Relaxed surfaces of BiRhTe (P213)

Miller indices refer to the conventional cell with roughly a = 6.6 Å. A slab's termination, or an adsorbate's site, needn't be the most stable one. Unless it was free, the lattice is the bulk crystal's, which may come from another functional.

A (100) slab with Bi2Te2 beyond the crystal's formula (10 Bi, 8 Rh and 10 Te atoms), relaxed in r2SCAN+rVV10:
28
Lattice="6.5376 0 0 0 6.5376 0 0 0 29.1453" pbc="T T F"
Te 1.052 3.78 7.25
Bi 4.706 3.065 7.393
Bi 0.674 0.806 8.751
Te 3.956 5.726 8.759
Rh 1.623 4.851 9.629
Rh 4.833 1.671 9.677
Te 2.389 2.447 10.493
Bi 5.71 4.117 10.545
Te 5.658 0.805 12.098
Bi 2.421 5.775 12.065
Rh 1.52 1.681 12.899
Rh 4.853 4.944 13
Bi 3.963 2.491 13.801
Te 0.722 4.078 13.758
Bi 0.694 0.778 15.345
Te 3.991 5.728 15.387
Rh 1.585 4.862 16.145
Rh 4.789 1.588 16.246
Te 2.389 2.464 17.048
Bi 5.689 4.032 17.081
Bi 2.441 5.689 18.601
Te 5.657 0.822 18.652
Rh 1.564 1.598 19.468
Rh 4.891 4.956 19.516
Bi 3.943 2.463 20.394
Te 0.687 4.08 20.386
Bi 1.437 0.203 21.753
Te 4.321 6.027 21.895

A (100) slab with Bi4Te6 beyond the crystal's formula (16 Bi, 12 Rh and 18 Te atoms), relaxed in r2SCAN+rVV10:
46
Lattice="9.2455 0 0 0 9.2455 0 0 0 29.1938" pbc="T T F"
Te 6.701 4.624 8.054
Te 3.614 1.973 8.868
Te 8.159 6.889 8.855
Bi 0.955 3.271 9.04
Bi 5.39 8.023 9.017
Bi 1.041 9.187 10.276
Te 2.193 5.777 10.422
Te 6.854 1.158 10.457
Bi 5.539 4.561 10.702
Rh 9.224 2.239 11.326
Rh 9.168 6.803 11.308
Rh 4.592 6.961 11.34
Rh 4.586 2.184 11.352
Te 8.089 4.536 12.119
Te 3.385 9.188 12.098
Bi 2.29 3.371 12.218
Bi 6.945 8.044 12.233
Te 9.208 1.06 13.742
Bi 1.149 6.884 13.733
Bi 5.812 2.244 13.775
Te 4.556 5.727 13.791
Rh 6.891 4.616 14.514
Rh 2.274 9.231 14.531
Rh 2.29 4.588 14.668
Rh 6.93 9.207 14.695
Te 3.397 2.259 15.422
Bi 9.174 3.47 15.416
Te 8.005 6.886 15.447
Bi 4.57 8.117 15.486
Bi 5.732 4.636 16.975
Bi 1.052 9.225 16.978
Te 6.88 1.075 17.127
Te 2.216 5.777 17.065
Rh 4.648 2.287 17.876
Rh 9.117 2.275 17.857
Rh 4.485 6.859 17.891
Rh 9.169 6.91 17.866
Bi 2.246 3.235 18.503
Te 8.094 4.544 18.748
Te 3.454 9.129 18.778
Bi 6.876 7.966 18.935
Bi 5.711 3.089 20.191
Bi 0.953 7.882 20.16
Te 8.898 1.297 20.334
Te 4.568 5.857 20.348
Te 2.301 4.402 21.148

A (100) slab with Bi6Te6 beyond the crystal's formula (18 Bi, 12 Rh and 18 Te atoms), relaxed in r2SCAN+rVV10:
48
Lattice="6.5376 0 0 0 13.0752 0 0 0 29.1453" pbc="T T F"
Te 2.251 2.745 7.276
Bi 5.164 3.494 7.367
Bi 2.538 5.482 8.526
Te 5.828 0.899 8.619
Te 5.955 7.138 8.93
Bi 2.883 12.466 9.232
Rh 1.604 1.643 9.673
Rh 4.876 4.848 9.684
Te 0.806 4.079 10.48
Bi 4.704 9.293 10.528
Bi 4.037 2.467 10.565
Te 1.14 10.319 10.569
Bi 0.684 7.29 12.03
Bi 0.692 0.732 12.085
Te 3.993 5.771 12.066
Te 3.926 12.325 12.136
Rh 1.61 4.863 12.88
Rh 4.808 1.604 12.991
Rh 4.841 8.143 12.951
Rh 1.608 11.379 12.973
Te 2.396 2.463 13.76
Bi 5.687 4.081 13.79
Te 2.424 8.97 13.767
Bi 5.724 10.554 13.779
Te 5.693 0.836 15.379
Bi 2.418 5.725 15.356
Te 5.665 7.343 15.386
Bi 2.455 12.328 15.366
Rh 1.573 1.663 16.195
Rh 1.539 8.203 16.154
Rh 4.876 11.502 16.172
Rh 4.879 4.943 16.265
Te 0.657 10.556 17.01
Bi 3.952 2.516 17.116
Te 0.724 4.035 17.08
Bi 3.96 9.075 17.061
Bi 1.435 0.513 18.618
Bi 0.768 7.339 18.58
Te 4.409 12.563 18.576
Te 4.075 5.727 18.666
Rh 1.607 4.958 19.461
Rh 4.873 8.164 19.472
Bi 6.152 10.416 19.913
Te 2.686 2.668 20.216
Te 2.559 8.907 20.526
Bi 5.807 4.325 20.619
Bi 1.896 6.313 21.779
Te 5.52 7.062 21.87

A (100) slab with Bi4Te6 beyond the crystal's formula (14 Bi, 10 Rh and 16 Te atoms), relaxed in r2SCAN+rVV10:
40
Lattice="9.2455 0 0 0 9.2455 0 0 0 25.8765" pbc="T T F"
Te 3.352 1.726 7.346
Bi 0.58 3.444 7.336
Te 7.847 5.909 7.345
Te 2.108 5.702 8.469
Te 6.923 1.344 8.691
Bi 1.181 0.128 8.836
Bi 5.447 4.865 9.06
Rh 9.155 6.822 9.503
Rh 4.633 2.288 9.63
Rh 9.197 2.369 9.742
Te 3.575 0.004 10.524
Bi 2.332 3.471 10.483
Te 8.028 4.643 10.543
Bi 7.138 8.293 10.503
Bi 1.254 6.967 11.951
Bi 5.865 2.358 12.105
Te 0.051 1.177 12.161
Te 4.727 5.754 12.153
Rh 2.36 0.08 12.88
Rh 2.395 4.696 12.895
Rh 7.023 0.055 12.999
Rh 6.993 4.705 12.998
Te 3.396 2.395 13.729
Te 8.134 6.973 13.73
Bi 0.056 3.591 13.859
Bi 4.648 8.189 13.866
Te 2.362 5.756 15.323
Bi 1.189 0.042 15.363
Te 7.006 1.262 15.358
Bi 5.897 4.708 15.472
Rh 0.104 6.907 16.129
Rh 0.02 2.326 16.286
Rh 4.534 6.898 16.346
Bi 2.635 3.211 16.829
Bi 7.082 8.086 17.003
Te 8.308 4.639 17.205
Te 3.418 9.117 17.348
Te 8.616 1.019 18.541
Te 3.677 5.629 18.541
Bi 1.179 7.572 18.52

A (100) slab with Bi2Te4 beyond the crystal's formula (14 Bi, 12 Rh and 16 Te atoms), relaxed in r2SCAN+rVV10:
42
Lattice="6.5376 0 0 0 13.0752 0 0 0 25.8765" pbc="T T F"
Te 3.524 5.368 7.281
Bi 2.941 8.485 7.35
Te 3.384 11.675 7.378
Te 5.827 2.5 8.736
Te 5.721 9.039 8.701
Bi 0.892 5.833 8.82
Bi 0.798 12.402 8.909
Rh 4.858 4.843 9.545
Rh 4.834 11.376 9.601
Rh 1.695 8.219 9.715
Rh 1.569 1.688 9.882
Bi 4.087 0.81 10.442
Te 2.506 4.078 10.494
Bi 4.143 7.312 10.531
Te 2.474 10.614 10.561
Bi 5.824 4.027 11.993
Te 0.873 7.35 12.135
Bi 5.823 10.577 12.058
Te 0.862 0.76 12.167
Rh 5.005 1.6 12.92
Rh 1.737 4.924 12.882
Rh 5.006 8.151 12.995
Rh 1.736 11.475 12.956
Te 4.142 5.725 13.741
Te 4.131 12.315 13.709
Bi 2.554 2.498 13.819
Bi 2.555 9.048 13.883
Te 5.743 2.461 15.316
Bi 0.874 5.763 15.346
Te 5.775 8.997 15.383
Bi 0.819 12.265 15.435
Rh 4.838 11.387 15.995
Rh 4.964 4.856 16.162
Rh 1.565 1.699 16.275
Rh 1.59 8.232 16.332
Bi 4.067 0.673 16.968
Bi 4.161 7.242 17.057
Te 2.559 10.575 17.14
Te 2.453 4.036 17.176
Te 0.115 1.4 18.498
Bi 6.21 4.59 18.527
Te 0.255 7.708 18.596

A (100) slab with Bi6Te4 beyond the crystal's formula (18 Bi, 12 Rh and 16 Te atoms), relaxed in r2SCAN+rVV10:
46
Lattice="6.5376 0 0 0 13.0752 0 0 0 29.2541" pbc="T T F"
Bi 1.199 11.509 7.895
Te 4.003 11.416 8.755
Bi 2.405 8.845 8.853
Bi 2.782 2.011 9.047
Te 3.276 4.963 8.977
Te 5.653 2.481 10.37
Te 5.725 8.997 10.503
Bi 0.697 5.842 10.561
Bi 0.59 12.388 10.671
Rh 4.732 4.812 11.257
Rh 4.752 11.361 11.347
Rh 1.582 1.693 11.416
Rh 1.565 8.26 11.383
Bi 4.002 7.31 12.136
Bi 4.026 0.781 12.197
Te 2.361 4.084 12.242
Te 2.385 10.61 12.183
Bi 5.697 4.044 13.736
Te 0.727 0.815 13.83
Te 0.746 7.328 13.812
Bi 5.686 10.549 13.753
Rh 1.604 4.954 14.622
Rh 4.873 8.121 14.632
Rh 1.592 11.471 14.572
Rh 4.861 1.604 14.682
Te 4.015 5.747 15.442
Te 3.995 12.261 15.424
Bi 2.417 2.526 15.501
Bi 2.428 9.031 15.518
Te 5.629 8.991 17.012
Te 5.654 2.465 17.071
Bi 0.733 5.765 17.118
Bi 0.757 12.294 17.057
Rh 4.851 11.382 17.839
Rh 1.483 1.714 17.907
Rh 4.834 4.815 17.871
Rh 1.464 8.263 17.997
Bi 3.859 0.687 18.583
Bi 3.966 7.233 18.693
Te 2.456 4.078 18.752
Te 2.384 10.594 18.884
Bi 6.051 11.064 20.207
Te 0.007 8.112 20.277
Bi 5.674 4.23 20.401
Te 0.734 1.659 20.499
Bi 4.468 1.566 21.36

A (100) slab (8 Bi, 8 Rh and 8 Te atoms), relaxed in r2SCAN+rVV10:
24
Lattice="6.5376 0 0 0 6.5376 0 0 0 25.9853" pbc="T T F"
Te 5.892 0.769 7.306
Bi 2.7 5.902 7.294
Rh 1.624 1.642 8.229
Rh 4.98 5.031 8.364
Te 0.871 4.098 8.811
Bi 4.095 2.512 8.907
Bi 0.667 0.763 10.522
Te 3.956 5.753 10.55
Rh 1.603 4.86 11.305
Rh 4.78 1.613 11.398
Te 2.38 2.468 12.177
Bi 5.678 4.062 12.199
Te 5.649 0.801 13.808
Bi 2.409 5.745 13.787
Rh 1.511 1.656 14.588
Rh 4.872 4.946 14.68
Te 0.687 4.053 15.435
Bi 3.936 2.506 15.463
Bi 0.826 0.757 17.079
Te 4.14 5.709 17.174
Rh 1.711 4.776 17.622
Rh 4.893 1.627 17.756
Te 2.623 2.5 18.679
Bi 5.969 3.904 18.691
